Relaxed structures from a DFT study of an O vacancy in amorphous Ga-Zn oxide (Ga:Zn = 1:1)

They can include metastable forms and reference structures, such as a clean host or a free molecule. Learned potentials proposed many of the starting structures, and made any amorphous part.

A periodic cell (Ga36O89Zn36, charge +2), relaxed in HSE06:
161
Lattice="12.7133 0 0 0 12.7133 0 0 0 12.7133" pbc="T T T"
O 2.906 1.504 0.052
Zn 3.688 8.956 0.114
O 0.147 8.863 0.153
Ga 6.983 9.302 0.225
Zn 2.789 12.172 0.159
O 9.773 3.868 0.33
O 12.506 5.854 0.394
Ga 4.492 6.041 0.378
O 5.291 9.888 0.597
O 8.14 10.664 0.589
Zn 4.689 1.791 0.849
Ga 1.415 2.296 0.795
O 2.978 5.059 0.848
O 5.831 0.105 1.037
Zn 12.387 12.215 0.974
O 7.39 2.58 1.058
O 7.545 7.888 1.245
Ga 7.62 0.711 1.268
O 10.766 11.336 1.448
O 0.16 1.226 1.488
Ga 6.417 4.078 1.451
Zn 9.378 8.175 1.665
O 2.692 8.269 1.653
Zn 9.503 4.902 1.919
Ga 5.148 11.22 1.866
O 3.314 11.479 1.923
Zn 0.937 8.922 2.007
O 5.006 6.559 2.087
O 10.35 6.603 2.094
O 4.876 3.267 2.159
O 0.428 10.86 2.348
O 1.817 3.088 2.406
Zn 8.491 10.992 2.47
O 7.471 4.982 2.646
Ga 3.116 4.311 2.727
Zn 6.831 6.893 2.697
O 8.177 0.141 2.88
Ga 3.609 7.416 2.988
O 9.654 9.559 3.079
Ga 11.345 10.553 3.061
O 6.349 10.755 3.199
Ga 1.942 11.378 3.248
Zn 0.746 1.644 3.374
O 12.289 8.556 3.425
O 9.745 3.869 3.547
O 2.727 5.908 3.563
Ga 11.411 6.888 3.555
O 12.383 5.342 3.815
Ga 5.195 2.492 3.902
O 4.916 0.725 3.966
O 1.806 0.238 4.094
Zn 6.636 12.532 4.109
Ga 8.054 3.995 4.22
O 4.399 8.509 4.241
O 1.961 9.861 4.318
O 11.954 2.191 4.383
O 3.818 3.546 4.445
Ga 11.386 3.901 4.365
Zn 6.193 9.249 4.407
O 6.913 2.584 4.494
O 7.436 7.687 4.451
O 11.112 11.688 4.536
Zn 10.655 0.821 4.721
Zn 9.265 8.663 4.759
Zn 1.302 5.67 4.854
O 10.446 7.194 5.07
Zn 3.371 0.365 5.162
Zn 0.468 8.882 5.222
Ga 3.427 9.645 5.345
O 7.926 4.922 5.732
O 3.91 11.333 5.782
O 9.4 1.773 5.894
Ga 7.378 6.598 5.967
O 1.262 7.237 5.969
O 7.016 12.379 6.029
Ga 3.103 3.424 6.128
O 1.493 4.198 6.107
Zn 7.507 1.566 6.18
O 11.105 4.356 6.184
O 9.482 9.847 6.25
O 6.285 9.651 6.331
Zn 11.172 10.905 6.35
Zn 10.378 6.166 6.64
O 3.172 1.645 6.689
O 5.7 6.755 6.814
O 0.028 9.892 6.782
Zn 8.009 10.932 6.808
Zn 5.45 11.49 6.843
Ga 10.075 3.054 6.99
O 3.507 8.736 7.003
Zn 0.052 3.884 7.328
O 4.461 3.928 7.311
O 8.573 6.928 7.389
Ga 2.254 7.428 7.44
Ga 5.328 8.519 7.395
O 11.527 2.263 7.832
O 6.847 2.034 7.937
Zn 9.129 8.712 7.879
Zn 4.981 2.198 8.04
Ga 4.999 5.512 7.996
O 11.547 6.167 8.224
O 11.025 11.905 8.163
Zn 2.342 1.068 8.313
O 9.058 3.825 8.322
Zn 1.075 10.323 8.277
O 3.258 6.173 8.477
O 8.174 10.235 8.628
O 5.255 11.1 8.715
Zn 8.079 5.529 8.799
O 1.272 8.173 8.846
Ga 10.952 0.888 8.889
O 2.124 11.845 8.884
O 1.048 3.893 9.004
Ga 12.18 7.756 8.992
O 10.741 8.897 8.967
Ga 8.105 2.474 9.161
O 5.688 8.581 9.15
O 4.159 1.003 9.282
O 6.166 5.512 9.447
O 9.174 0.99 9.533
Ga 10.95 10.632 9.495
Ga 2.52 4.787 9.593
Ga 3.864 11.841 9.581
Ga 6.678 10.156 9.661
Ga 10.909 5.527 9.875
O 0.026 10.502 10.058
O 1.8 1.623 10.175
O 9.214 6.136 10.239
O 12.033 1.125 10.344
Ga 0.221 2.798 10.313
O 3.856 3.731 10.268
Zn 0.793 12.558 10.448
Zn 5.883 7.259 10.516
Zn 2.552 7.648 10.546
O 11.408 3.93 10.551
O 11.912 6.959 10.664
O 7.665 3.218 10.769
O 7.039 11.688 10.758
Ga 3.546 1.947 10.868
Zn 5.78 3.876 10.948
Ga 8.69 12.454 10.868
O 1.959 5.897 10.952
O 10.059 11.252 10.958
Zn 8.935 7.742 11.154
O 7.241 8.698 11.173
O 2.547 9.367 11.299
O 3.984 11.944 11.383
Zn 5.734 0.018 11.649
Ga 0.88 9.994 11.636
O 5.262 1.956 11.681
O 4.385 7.289 11.767
O 0.76 3.461 12.195
Ga 8.561 2.753 12.291
O 0.992 11.744 12.25
O 8.625 0.856 12.383
Ga 11.806 7.445 12.433
Zn 11.525 4.218 12.485
O 10.161 8.359 12.506
O 5.885 4.91 12.639
Ga 1.442 5.234 12.566
Zn 9.998 10.391 12.695

A periodic cell (Ga36O89Zn36, charge +2), relaxed in r2SCAN:
161
Lattice="12.7133 0 0 0 12.7133 0 0 0 12.7133" pbc="T T T"
O 3.334 1.718 0.158
Zn 2.496 12.325 0.249
O 9.499 3.606 0.337
Ga 4.422 6.101 0.342
Ga 6.927 9.241 0.397
O 8.03 10.719 0.445
O 5.213 10.001 0.46
Ga 1.63 2.422 0.84
O 2.94 5.1 0.843
O 12.498 9.184 0.76
O 6.81 2.526 0.91
O 0.392 6.599 0.881
O 5.797 12.545 0.914
Ga 7.719 12.443 1.02
Zn 5.014 1.642 1.234
Zn 12.37 12.299 1.191
Ga 6.374 4.24 1.407
O 10.74 11.375 1.423
O 0.88 0.935 1.572
O 3.009 8.32 1.675
Zn 9.544 4.892 1.789
Zn 1.184 8.06 1.842
Zn 9.317 8.259 1.846
O 7.419 8.351 1.913
Ga 4.92 11.149 1.953
O 3.131 11.57 2.006
O 5.123 6.45 2.065
O 10.371 6.633 2.091
O 4.822 3.576 2.214
Ga 11.766 9.861 2.379
O 1.936 3.069 2.553
O 7.604 4.925 2.623
O 8.278 0.033 2.706
Ga 3.136 4.423 2.723
Zn 6.918 6.764 2.842
O 0.168 11.212 2.9
Ga 3.811 7.388 3.018
O 10.059 9.555 3.154
Zn 9.781 11.65 3.235
O 12.622 8.321 3.349
O 5.091 0.992 3.383
O 9.98 3.959 3.445
O 5.96 10.854 3.388
Ga 1.883 11.279 3.442
Zn 0.967 1.579 3.505
Ga 11.552 6.77 3.509
O 2.726 6.01 3.597
O 12.583 5.276 3.769
Ga 5.235 2.788 3.864
Zn 6.772 12.596 3.874
O 4.661 8.375 4.248
Ga 8.346 3.831 4.267
Zn 6.452 9.199 4.255
Ga 11.56 3.903 4.381
O 2.214 9.711 4.353
O 1.896 0.122 4.528
O 12.159 2.197 4.495
O 6.877 2.76 4.527
O 7.638 7.622 4.55
Zn 3.82 0.421 4.637
O 3.837 3.675 4.561
Zn 9.51 8.538 4.77
Zn 1.423 5.555 4.946
O 10.795 7.17 5.147
O 10.225 12.175 5.084
Zn 0.616 8.861 5.165
Ga 3.783 9.608 5.329
Zn 10.752 1.253 5.419
O 9.158 2.453 5.614
O 3.902 11.448 5.716
O 8.323 4.936 5.775
O 7.106 12.504 5.816
Zn 7.42 1.702 6.136
O 1.471 3.969 6.088
Ga 7.526 6.554 6.064
Ga 3.114 3.232 6.181
O 11.281 4.505 6.232
O 0.92 7.057 6.174
O 5.921 9.642 6.169
O 9.579 9.785 6.178
Zn 11.246 10.92 6.213
O 3.56 1.425 6.464
O 0.229 10.17 6.534
Zn 8.593 11.42 6.494
Zn 5.624 11.554 6.642
Zn 2.39 12.448 6.625
Zn 11.629 6.423 6.688
Ga 9.666 3.77 6.822
O 5.69 6.6 6.752
O 3.488 8.578 6.934
Zn 0.014 3.391 7.212
O 11.137 2.162 7.338
Ga 5.341 8.369 7.333
O 4.273 3.811 7.527
Ga 2.154 7.421 7.493
O 8.288 7.168 7.586
Zn 9.019 8.898 7.845
O 6.72 2.053 7.872
Zn 4.829 1.975 8.036
Ga 4.862 5.457 7.962
O 10.719 11.896 7.978
Zn 1.021 10.295 8.296
O 8.078 10.595 8.275
O 8.871 3.983 8.451
O 3.113 6.1 8.458
O 5.082 11.443 8.504
O 2.13 11.905 8.46
Ga 10.714 0.922 8.61
O 11.665 6.28 8.677
O 1.204 8.302 8.817
O 1.098 3.594 8.912
Zn 7.935 5.749 8.858
O 10.69 9.014 8.895
Ga 7.928 2.532 9.142
O 5.776 8.749 9.073
Ga 6.522 10.479 9.182
Ga 12.113 7.946 9.33
O 9.006 1.026 9.433
O 5.994 5.635 9.442
Ga 10.898 10.756 9.42
Ga 3.672 12.119 9.482
O 4.112 1.208 9.625
Ga 2.391 4.731 9.596
O 12.009 1.026 9.86
O 12.693 10.725 9.978
Ga 10.795 5.385 10.112
Ga 0.121 2.651 10.187
O 9.114 6.103 10.277
O 11.281 3.62 10.4
O 3.736 3.821 10.547
Zn 5.734 7.432 10.522
Zn 0.624 12.546 10.552
Zn 2.078 7.625 10.695
O 6.876 11.553 10.658
Ga 8.509 12.425 10.692
O 7.26 3.008 10.784
Zn 5.698 4.215 10.829
O 1.618 5.796 10.901
O 9.924 11.274 10.877
O 1.47 1.644 11.03
Ga 3.259 2.071 10.988
O 12.44 8.225 11.108
O 3.611 11.868 11.325
Zn 8.87 7.497 11.447
O 2.223 9.313 11.482
O 7.13 8.232 11.606
O 4.169 7.294 11.688
Ga 0.507 9.889 11.757
O 11.242 5.832 11.873
Zn 5.416 11.693 11.864
O 8.432 0.697 12.292
O 0.743 11.674 12.338
Ga 8.158 2.549 12.373
Zn 11.264 3.92 12.394
O 5.891 5.078 12.559
Zn 9.909 10.445 12.642
O 0.515 3.637 12.668
Ga 1.3 5.331 12.683
Ga 11.684 7.448 12.675
O 10.001 8.436 12.674
Zn 3.628 8.994 12.688

A periodic cell (Ga36O89Zn36, charge +2), relaxed in HSE06:
161
Lattice="12.7133 0 0 0 12.7133 0 0 0 12.7133" pbc="T T T"
O 3.311 1.698 0.155
Zn 2.533 12.302 0.216
O 9.505 3.596 0.338
Ga 4.436 6.093 0.353
Ga 6.931 9.232 0.395
O 8.022 10.716 0.435
O 5.219 9.993 0.46
O 12.502 9.19 0.746
Ga 1.615 2.418 0.854
O 6.809 2.518 0.899
O 2.95 5.106 0.851
O 0.399 6.607 0.861
O 5.798 12.537 0.909
Ga 7.718 12.437 1.013
Zn 5.008 1.634 1.234
Zn 12.373 12.294 1.189
Ga 6.384 4.224 1.408
O 10.743 11.362 1.421
O 0.786 0.993 1.595
O 3.006 8.322 1.698
Zn 9.536 4.868 1.81
Zn 1.179 8.059 1.836
Zn 9.332 8.245 1.839
O 7.435 8.323 1.887
Ga 4.922 11.143 1.944
O 3.136 11.573 1.999
O 5.122 6.452 2.074
O 10.358 6.611 2.117
O 4.832 3.571 2.212
Ga 11.768 9.857 2.369
O 1.963 3.06 2.555
O 7.599 4.912 2.626
O 8.275 0.017 2.695
Ga 3.149 4.417 2.722
Zn 6.921 6.757 2.839
O 0.177 11.199 2.882
Ga 3.809 7.378 3.025
O 10.069 9.544 3.145
Zn 9.789 11.65 3.227
O 12.619 8.319 3.342
O 5.095 0.998 3.381
O 5.961 10.843 3.372
Ga 1.882 11.283 3.434
Zn 0.941 1.591 3.51
O 9.97 3.935 3.464
Ga 11.549 6.774 3.512
O 2.738 5.995 3.6
O 12.569 5.278 3.782
Ga 5.245 2.788 3.858
Zn 6.769 12.583 3.863
Ga 8.342 3.83 4.29
O 4.639 8.375 4.256
Zn 6.428 9.192 4.268
Ga 11.547 3.911 4.394
O 2.205 9.728 4.363
O 1.894 0.125 4.511
O 12.156 2.215 4.527
O 6.875 2.764 4.537
Zn 3.811 0.429 4.623
O 3.854 3.673 4.558
O 7.628 7.622 4.552
Zn 9.514 8.536 4.767
Zn 1.423 5.549 4.941
O 10.23 12.178 5.078
O 10.807 7.179 5.15
Zn 0.615 8.861 5.165
Ga 3.77 9.611 5.333
Zn 10.739 1.259 5.416
O 9.147 2.453 5.635
O 3.902 11.451 5.699
O 8.32 4.942 5.782
O 7.1 12.503 5.806
Zn 7.405 1.7 6.144
O 1.486 3.962 6.084
Ga 7.52 6.557 6.064
Ga 3.131 3.24 6.172
O 11.274 4.505 6.242
O 0.932 7.052 6.177
O 5.905 9.639 6.172
O 9.57 9.787 6.171
Zn 11.233 10.923 6.225
O 3.563 1.434 6.452
O 0.21 10.157 6.541
Zn 8.578 11.413 6.484
Zn 5.616 11.552 6.632
Zn 2.404 12.463 6.615
Zn 11.641 6.418 6.685
Ga 9.67 3.758 6.835
O 5.686 6.606 6.762
O 3.482 8.577 6.934
Zn 0.023 3.383 7.196
O 11.131 2.166 7.35
Ga 5.331 8.371 7.336
O 4.283 3.821 7.516
Ga 2.155 7.419 7.495
O 8.272 7.176 7.584
Zn 9.023 8.902 7.84
O 6.714 2.038 7.886
Zn 4.821 1.986 8.045
Ga 4.862 5.461 7.966
O 10.729 11.904 7.993
Zn 1.02 10.307 8.291
O 8.067 10.591 8.261
O 8.855 3.971 8.447
O 2.146 11.898 8.44
O 3.111 6.096 8.455
O 5.093 11.464 8.5
Ga 10.708 0.927 8.614
O 11.668 6.298 8.682
O 1.206 8.305 8.813
O 1.099 3.606 8.91
Zn 7.946 5.749 8.856
O 10.695 9.028 8.897
Ga 7.921 2.525 9.147
O 5.761 8.764 9.071
Ga 6.52 10.486 9.172
Ga 12.114 7.962 9.321
O 9.003 1.025 9.436
O 5.994 5.637 9.44
Ga 10.904 10.763 9.428
Ga 3.676 12.124 9.47
O 4.088 1.213 9.624
Ga 2.393 4.735 9.602
O 11.998 1.042 9.862
O 12.696 10.734 9.989
Ga 10.809 5.401 10.116
Ga 0.12 2.661 10.171
O 9.13 6.111 10.267
O 11.297 3.641 10.4
O 3.735 3.814 10.545
Zn 5.732 7.446 10.522
O 6.886 11.551 10.646
Zn 0.594 12.564 10.577
Zn 2.046 7.637 10.689
Ga 8.511 12.426 10.694
O 7.267 3.006 10.789
Zn 5.706 4.224 10.833
O 1.637 5.797 10.911
O 9.924 11.278 10.876
O 1.458 1.66 11.022
Ga 3.243 2.074 10.988
O 12.458 8.232 11.095
O 3.634 11.855 11.303
Zn 8.87 7.489 11.454
O 2.228 9.308 11.503
O 7.137 8.232 11.604
O 4.188 7.286 11.709
Ga 0.523 9.898 11.76
O 11.24 5.842 11.873
Zn 5.433 11.673 11.861
O 8.43 0.694 12.29
O 0.761 11.683 12.345
Ga 8.164 2.544 12.374
Zn 11.271 3.927 12.39
O 5.897 5.07 12.572
Zn 9.901 10.44 12.641
O 0.525 3.649 12.685
Ga 1.316 5.33 12.69
Ga 11.702 7.456 12.653
O 10.017 8.428 12.671
Zn 3.635 8.963 12.704

A periodic cell (Ga36O89Zn36), relaxed in r2SCAN:
161
Lattice="12.7133 0 0 0 12.7133 0 0 0 12.7133" pbc="T T T"
Zn 3.654 8.985 0.002
O 2.909 1.521 0.092
Zn 2.64 12.163 0.123
Ga 6.907 9.367 0.233
Ga 4.486 6.079 0.389
O 9.721 3.515 0.554
O 5.214 9.875 0.619
O 8.035 10.771 0.577
O 12.51 9.067 0.65
Ga 1.411 2.349 0.808
O 3.027 4.994 0.8
O 0.386 6.44 0.761
Zn 5.003 1.812 0.859
O 5.79 12.656 1.001
O 7.052 2.518 1.092
Zn 12.349 12.329 1.065
Ga 7.685 12.512 1.146
O 7.532 7.933 1.179
O 10.752 11.297 1.344
O 0.08 1.355 1.511
Ga 6.391 4.166 1.47
Zn 9.352 8.147 1.639
O 2.948 8.185 1.644
Zn 1.125 7.901 1.806
Ga 4.966 11.179 1.904
O 3.164 11.483 1.885
Zn 9.531 4.797 1.96
O 5.101 6.424 2.138
O 10.366 6.552 2.067
O 4.841 3.336 2.212
Ga 11.773 9.827 2.262
O 1.768 3.135 2.432
O 7.545 5.034 2.604
O 0.255 11.152 2.582
Ga 3.14 4.292 2.702
Zn 6.905 6.929 2.662
O 8.218 12.697 2.865
O 10.02 9.432 2.984
Ga 3.766 7.363 3.053
Zn 9.727 11.515 3.083
O 12.571 8.294 3.292
O 6.021 10.801 3.323
Ga 1.888 11.367 3.283
Zn 0.728 1.667 3.412
O 2.716 5.918 3.512
Ga 11.452 6.796 3.532
O 9.696 4.083 3.797
O 12.435 5.278 3.821
Ga 5.243 2.589 3.95
O 1.863 0.285 4.087
O 5.036 0.814 4.085
Zn 6.695 12.476 4.089
O 4.506 8.424 4.333
O 2.046 9.84 4.315
Ga 7.971 4.366 4.424
O 7.566 7.736 4.372
Zn 6.3 9.253 4.365
O 11.994 2.276 4.522
O 3.773 3.549 4.468
Ga 11.376 3.967 4.51
O 6.881 2.89 4.7
Zn 9.404 8.645 4.675
O 10.564 11.986 4.738
Zn 1.348 5.662 4.85
Zn 10.6 1.083 5.016
O 10.636 7.215 5.122
Zn 3.428 0.366 5.159
Zn 0.514 8.893 5.152
Ga 3.516 9.65 5.347
Ga 7.481 6.374 5.743
O 1.247 7.238 5.945
O 3.914 11.344 5.86
O 9.278 2.066 6.022
Ga 3.074 3.358 6.139
O 1.501 4.219 6.135
O 7.038 12.433 6.073
Zn 7.412 1.653 6.235
O 9.463 9.77 6.205
Zn 11.104 10.95 6.248
O 11.165 4.478 6.35
O 6.336 9.659 6.293
O 12.708 9.996 6.632
O 3.047 1.597 6.704
O 5.802 6.623 6.699
Zn 10.636 6.349 6.814
Zn 8.076 10.967 6.754
Zn 5.496 11.46 6.874
O 3.595 8.658 6.976
Ga 10.08 3.203 7.16
O 8.626 6.817 7.206
Zn 0.111 3.754 7.335
O 4.48 3.844 7.274
Ga 5.436 8.404 7.266
Ga 2.27 7.419 7.406
O 11.524 2.212 7.772
Zn 9.049 8.646 7.813
Ga 4.973 5.464 7.91
O 6.827 2.165 8.03
O 10.884 11.91 8.086
Zn 4.956 2.22 8.209
Zn 0.96 10.33 8.221
Zn 2.29 1.02 8.342
O 9.017 3.985 8.431
O 3.224 6.082 8.369
O 11.524 6.221 8.602
O 8.203 10.235 8.586
Zn 7.905 5.679 8.7
O 1.242 8.231 8.727
O 5.193 10.941 8.725
Ga 10.908 0.866 8.865
O 10.666 8.882 8.919
O 2.08 11.792 8.85
O 1.047 3.819 9.018
O 5.947 8.409 8.991
Ga 12.155 7.851 9.207
O 4.109 0.926 9.294
Ga 8.093 2.579 9.266
O 6.074 5.456 9.414
Ga 10.829 10.636 9.419
O 9.132 1.044 9.5
Ga 2.521 4.757 9.571
Ga 6.7 10.088 9.631
Ga 3.81 11.756 9.559
Ga 10.623 5.362 10.047
O 12.622 10.603 10.012
O 9.007 6.282 10.112
O 1.747 1.553 10.231
O 3.842 3.657 10.229
O 11.995 1.035 10.314
Ga 0.162 2.725 10.289
O 11.203 3.624 10.358
Zn 5.763 7.24 10.475
Zn 0.722 12.448 10.466
Zn 1.99 7.702 10.61
O 6.96 11.701 10.663
Ga 8.601 12.481 10.771
Ga 3.491 1.891 10.925
O 7.662 3.204 10.914
O 1.9 5.845 10.913
O 9.944 11.257 10.888
Zn 5.757 3.848 10.974
O 12.596 8.075 10.992
Zn 8.822 7.757 11.21
O 7.151 8.802 11.174
O 3.877 11.857 11.374
O 2.281 9.346 11.462
O 5.245 1.883 11.622
Zn 5.63 12.642 11.633
Ga 0.526 9.865 11.723
O 11.106 5.827 11.784
O 4.397 7.324 11.788
O 0.62 3.542 12.236
Zn 11.29 3.955 12.335
O 0.822 11.677 12.298
O 8.511 0.694 12.405
Ga 8.349 2.558 12.52
Ga 11.72 7.386 12.528
O 10.062 8.444 12.478
O 5.874 4.95 12.606
Ga 1.436 5.257 12.596
Zn 9.858 10.424 12.622

A periodic cell (Ga36O89Zn36), relaxed in HSE06:
161
Lattice="12.7133 0 0 0 12.7133 0 0 0 12.7133" pbc="T T T"
Zn 3.66 8.95 0.018
O 2.895 1.527 0.082
Zn 2.647 12.171 0.124
Ga 6.908 9.355 0.226
Ga 4.493 6.062 0.402
O 9.714 3.512 0.546
O 12.511 9.074 0.636
O 5.219 9.872 0.605
O 8.033 10.76 0.561
O 0.393 6.452 0.747
Ga 1.407 2.354 0.808
O 3.026 4.996 0.812
Zn 5.009 1.803 0.861
O 5.794 12.644 0.996
O 7.054 2.512 1.087
Zn 12.354 12.328 1.062
Ga 7.685 12.494 1.137
O 7.538 7.932 1.181
O 10.758 11.293 1.339
O 0.08 1.358 1.506
Ga 6.395 4.151 1.479
Zn 9.362 8.133 1.637
O 2.946 8.181 1.669
Zn 1.122 7.907 1.801
Ga 4.967 11.167 1.891
O 3.169 11.483 1.884
Zn 9.526 4.772 1.976
O 5.104 6.422 2.144
O 10.347 6.533 2.095
O 4.848 3.329 2.22
Ga 11.774 9.825 2.252
O 1.777 3.128 2.429
O 7.539 5.019 2.612
O 0.265 11.14 2.564
Ga 3.144 4.281 2.707
Zn 6.914 6.917 2.657
O 8.213 12.677 2.852
O 10.029 9.428 2.975
Ga 3.767 7.347 3.062
Zn 9.741 11.522 3.08
O 12.564 8.293 3.284
O 6.012 10.787 3.311
Ga 1.888 11.364 3.276
Zn 0.724 1.665 3.407
O 2.729 5.9 3.524
Ga 11.448 6.799 3.536
O 9.688 4.071 3.816
O 12.425 5.283 3.837
Ga 5.25 2.59 3.958
O 1.86 0.278 4.079
O 5.038 0.822 4.081
Zn 6.682 12.461 4.076
O 4.494 8.416 4.338
O 2.044 9.846 4.313
Ga 7.965 4.368 4.434
O 7.562 7.739 4.372
Zn 6.281 9.247 4.373
O 11.994 2.286 4.518
O 3.781 3.544 4.471
Ga 11.371 3.97 4.518
O 6.878 2.898 4.718
Zn 9.41 8.645 4.671
O 10.597 11.994 4.722
Zn 1.348 5.657 4.854
Zn 10.603 1.089 5.008
Zn 3.424 0.37 5.149
O 10.644 7.223 5.126
Zn 0.523 8.891 5.152
Ga 3.51 9.65 5.34
Ga 7.475 6.392 5.75
O 3.913 11.342 5.839
O 1.257 7.236 5.946
O 9.287 2.048 6.036
Ga 3.084 3.367 6.139
O 1.506 4.209 6.136
O 7.035 12.424 6.057
Zn 7.422 1.639 6.239
O 9.459 9.785 6.192
Zn 11.105 10.961 6.247
O 6.322 9.656 6.298
O 11.157 4.47 6.357
O 0.002 10.012 6.621
O 3.069 1.609 6.704
O 5.804 6.638 6.717
Zn 10.622 6.338 6.81
Zn 8.059 10.956 6.755
Zn 5.485 11.463 6.862
O 3.587 8.664 6.968
Ga 10.08 3.194 7.164
O 8.624 6.823 7.21
Zn 0.115 3.758 7.338
O 4.476 3.863 7.281
Ga 5.42 8.414 7.278
Ga 2.274 7.423 7.405
O 11.522 2.216 7.785
Zn 9.064 8.661 7.803
Ga 4.972 5.477 7.918
O 6.816 2.126 8.034
O 10.893 11.92 8.096
Zn 4.948 2.221 8.189
Zn 0.963 10.348 8.209
Zn 2.291 1.024 8.336
O 8.986 3.957 8.412
O 3.221 6.087 8.37
O 11.523 6.24 8.604
O 8.176 10.219 8.578
Zn 7.922 5.667 8.71
O 1.242 8.235 8.718
O 5.195 10.983 8.721
O 2.083 11.805 8.841
Ga 10.905 0.872 8.874
O 10.686 8.907 8.895
O 1.048 3.835 9.025
O 5.869 8.446 9.015
Ga 12.159 7.868 9.192
O 4.097 0.945 9.298
Ga 8.079 2.559 9.261
O 6.078 5.474 9.41
Ga 10.852 10.647 9.424
O 9.13 1.036 9.505
Ga 2.523 4.765 9.579
Ga 6.681 10.094 9.625
Ga 3.807 11.777 9.553
O 12.636 10.612 10.015
Ga 10.65 5.385 10.057
O 9.026 6.276 10.117
O 1.74 1.569 10.224
O 3.838 3.664 10.238
O 11.994 1.05 10.315
Ga 0.162 2.737 10.286
O 11.214 3.645 10.357
Zn 5.761 7.245 10.48
Zn 0.721 12.464 10.471
Zn 1.975 7.708 10.595
O 6.961 11.694 10.665
Ga 8.6 12.471 10.771
Ga 3.482 1.9 10.924
O 7.654 3.178 10.909
O 1.914 5.851 10.922
O 9.943 11.25 10.88
Zn 5.754 3.835 10.993
O 12.594 8.088 10.976
Zn 8.816 7.738 11.233
O 7.152 8.784 11.171
O 3.87 11.867 11.363
O 2.284 9.33 11.482
O 5.231 1.88 11.627
Zn 5.624 12.639 11.629
Ga 0.544 9.875 11.723
O 11.117 5.837 11.79
O 4.41 7.305 11.811
O 0.622 3.553 12.245
Zn 11.286 3.963 12.333
O 0.828 11.683 12.293
O 8.506 0.685 12.402
Ga 8.348 2.547 12.517
Ga 11.736 7.4 12.511
O 10.072 8.437 12.483
O 5.877 4.936 12.623
Ga 1.443 5.261 12.599
Zn 9.858 10.421 12.619
